Computed properties of Fr4Na4TeSe3 (I4mm)

Fr4Na4TeSe3 was built from FrNaTe (P4/nmm; itself a constructed crystal) by replacing 75% of the Te by Se in an ordered pattern.

How was it computed?
The geometry is from r2SCAN (our DFT code, 500 eV cutoff) under symmetry constraints. Single-point runs followed with the hybrid HSE06 (VASP) and TASK (VASP). Values from PBEsol (our DFT code) follow a separate relaxation.

Computing times, on virtual CPUs of a shared AMD EPYC server
Method | k-points | One run
r2SCAN (our DFT code) | 4×4×4 | 2 min on 1 CPU
PBEsol (our DFT code) | 4×4×4 | 70 s on 1 CPU
r2SCAN+D4 (our DFT code) | 4×4×4 | 72 s on 1 CPU
TASK (VASP) | 4×4×4 | not given
HSE06 (VASP) | 2×2×2 | not given
One run is the wall time to compute the 12-atom cell from scratch, at fixed geometry with those k-points, plus any analysis of its bands, orbitals and charges, which differs between methods.

Spin-orbit coupling is left out of the properties listed below, though the crystal holds Te. TASK is a meta-GGA for band gaps, whose exchange depends strongly on the kinetic energy density, with LDA correlation.

Where are the atoms?
data_Fr4Na4TeSe3
_symmetry_space_group_name_H-M 'I4mm'
_symmetry_Int_Tables_number 107
_cell_length_a 7.243
_cell_length_b 7.243
_cell_length_c 16.786
_cell_angle_alpha 90
_cell_angle_beta 90
_cell_angle_gamma 90
loop_
_atom_site_label
_atom_site_fract_x
_atom_site_fract_y
_atom_site_fract_z
Na1 0.2428 0.2428 0.2473
Se1 0 0.5 0.1554
Se2 0 0 0.3426
Te1 0 0 0.8465
Fr1 0 0.5 0.427
Fr2 0 0 0.5771
Fr3 0 0 0.0798

What is known of its stability?
At 0 K, r2SCAN finds no imaginary vibration at the zone centre. Its r2SCAN energy of mixing from FrNaTe and FrNaSe in the P4/nmm structure is +9 meV/atom.

What does the calculation predict?
Property | r2SCAN | HSE06 | PBEsol | TASK
Band gap (eV) | 2.19 | 2.46 | 1.62 | 4.07
Formation energy (eV/atom) | −1.249 | n/a | −1.031 | n/a
Volume per atom (Å³) | 36.70 | n/a | 35.29 | n/a
Mean static permittivity | 9.0 | n/a | 10.0 | n/a
Bulk modulus (GPa) | n/a | n/a | 18 | n/a
Harmonic-mean electron mass (m_e) | 0.220 | n/a | 0.186 | 0.277

In r2SCAN the gap is indirect; the valence edge is mainly Se p and Te p.